Relaxed crystal structures

SrV3In5 (P4/nmm), relaxed in r2SCAN:
{"group": "P4/nmm", "origin": 2, "cell": {"a": 4.351, "c": 23.741}, "sites": [["Sr", "2c", 0.25, 0.25, 0.3807], ["V", "2a", 0.75, 0.25, 0], ["V", "2c", 0.25, 0.25, 0.0578], ["V", "2c", 0.25, 0.25, 0.9424], ["In", "2b", 0.75, 0.25, 0.5], ["In", "4f", 0.75, 0.25, 0.1414], ["In", "4f", 0.75, 0.25, 0.2651]]}

SrV3In5 (P6/mmm), relaxed in r2SCAN:
{"group": "P6/mmm", "cell": {"a": 5.625, "c": 7.554}, "sites": [["Sr", "1a", 0, 0, 0], ["V", "3g", 0.5, 0, 0.5], ["In", "1b", 0, 0, 0.5], ["In", "4h", "1/3", "2/3", 0.1937]]}

SrV3In5 (P-1), relaxed in r2SCAN:
{"group": "P-1", "cell": {"a": 4.952, "b": 4.977, "c": 70.187, "alpha": 89.67, "beta": 92.38, "gamma": 87.18}, "sites": [["V", "2i", 0.2811, 0.8869, 0.0043], ["V", "2i", 0.8543, 0.6538, 0.0119], ["V", "2i", 0.4259, 0.418, 0.0193], ["V", "2i", 0.9857, 0.1916, 0.0279], ["V", "2i", 0.5564, 0.9553, 0.0353], ["V", "2i", 0.1307, 0.7194, 0.0431], ["V", "2i", 0.6967, 0.4957, 0.0516], ["V", "2i", 0.2731, 0.2609, 0.0592], ["V", "2i", 0.8318, 0.0338, 0.0653], ["V", "2i", 0.4067, 0.7925, 0.074], ["V", "2i", 0.9743, 0.577, 0.083], ["V", "2i", 0.5493, 0.3278, 0.0897], ["In", "2i", 0.0903, 0.0771, 0.1007], ["In", "2i", 0.6248, 0.8127, 0.1135], ["In", "2i", 0.1546, 0.5228, 0.1253], ["In", "2i", 0.6034, 0.8349, 0.1556], ["In", "2i", 0.0966, 0.2298, 0.1592], ["In", "2i", 0.6075, 0.3578, 0.1798], ["Sr", "2i", 0.1354, 0.8304, 0.2008], ["In", "2i", 0.6712, 0.3403, 0.2198], ["In", "2i", 0.6221, 0.8321, 0.2431], ["In", "2i", 0.1755, 0.2928, 0.2434], ["In", "2i", 0.1254, 0.7839, 0.2663], ["Sr", "2i", 0.665, 0.3043, 0.286], ["In", "2i", 0.2057, 0.8253, 0.3059], ["In", "2i", 0.7093, 0.7691, 0.3291], ["In", "2i", 0.155, 0.3154, 0.3287], ["In", "2i", 0.6586, 0.2593, 0.3519], ["Sr", "2i", 0.1986, 0.7816, 0.3717], ["In", "2i", 0.7385, 0.3043, 0.3915], ["In", "2i", 0.6893, 0.7945, 0.4143], ["In", "2i", 0.2424, 0.248, 0.4146], ["In", "2i", 0.1934, 0.7384, 0.4374], ["Sr", "2i", 0.733, 0.261, 0.4572], ["In", "2i", 0.2729, 0.7836, 0.477], ["In", "2i", 0.7768, 0.7263, 0.5002]]}

SrV3In5 (P-1), relaxed in r2SCAN:
{"group": "P-1", "cell": {"a": 5.095, "b": 4.899, "c": 69.608, "alpha": 88.48, "beta": 88.93, "gamma": 94.17}, "sites": [["V", "2i", 0.1212, 0.9333, 0.0154], ["V", "2i", 0.1188, 0.4327, 0.0154], ["V", "2i", 0.619, 0.1817, 0.0156], ["V", "2i", 0.6213, 0.6826, 0.0153], ["V", "2i", 0.3557, 0.7963, 0.0461], ["V", "2i", 0.3636, 0.2969, 0.0461], ["V", "2i", 0.8581, 0.0454, 0.0463], ["V", "2i", 0.863, 0.5458, 0.046], ["V", "2i", 0.5955, 0.6607, 0.0756], ["V", "2i", 0.6033, 0.1603, 0.0771], ["V", "2i", 0.0906, 0.9072, 0.0769], ["V", "2i", 0.1142, 0.4095, 0.0758], ["In", "2i", 0.8198, 0.4611, 0.11], ["In", "2i", 0.3709, 0.8504, 0.111], ["In", "2i", 0.8901, 0.9681, 0.1336], ["In", "2i", 0.847, 0.4472, 0.1588], ["In", "2i", 0.3788, 0.8958, 0.1569], ["In", "2i", 0.3356, 0.3802, 0.1799], ["Sr", "2i", 0.8253, 0.9082, 0.2009], ["In", "2i", 0.3106, 0.43, 0.2199], ["In", "2i", 0.806, 0.3651, 0.2419], ["In", "2i", 0.3274, 0.9134, 0.2437], ["In", "2i", 0.8231, 0.8478, 0.2656], ["Sr", "2i", 0.3027, 0.3653, 0.2862], ["In", "2i", 0.7822, 0.8823, 0.3056], ["In", "2i", 0.8071, 0.3653, 0.3293], ["In", "2i", 0.2788, 0.8188, 0.3277], ["In", "2i", 0.304, 0.3014, 0.3514], ["Sr", "2i", 0.7819, 0.819, 0.3715], ["In", "2i", 0.2599, 0.3372, 0.3914], ["In", "2i", 0.7567, 0.2723, 0.4134], ["In", "2i", 0.286, 0.8198, 0.415], ["In", "2i", 0.7829, 0.7548, 0.4371], ["Sr", "2i", 0.2603, 0.2732, 0.4571], ["In", "2i", 0.7381, 0.7913, 0.4771], ["In", "2i", 0.7649, 0.2737, 0.5008]]}

SrV3In5 (Ibca), relaxed in r2SCAN:
{"group": "Ibca", "cell": {"a": 6.412, "b": 6.418, "c": 80.023}, "sites": [["Sr", "8e", 0, 0.25, 0.058], ["Sr", "8e", 0, 0.25, 0.1334], ["V", "8e", 0, 0.25, 0.195], ["V", "8e", 0, 0.25, 0.2274], ["V", "8e", 0, 0.25, 0.2727], ["V", "8e", 0, 0.25, 0.3054], ["V", "16f", 0.25, 0, 0.2111], ["In", "8c", 0.25, 0, 0.25], ["In", "8e", 0, 0.25, 0.3538], ["In", "8e", 0, 0.25, 0.4252], ["In", "8e", 0, 0.25, 0.4608], ["In", "16f", 0.1806, 0.0681, 0.0171], ["In", "16f", 0.2495, -0.0001, 0.0994], ["In", "16f", 0.25, 0, 0.1714]]}
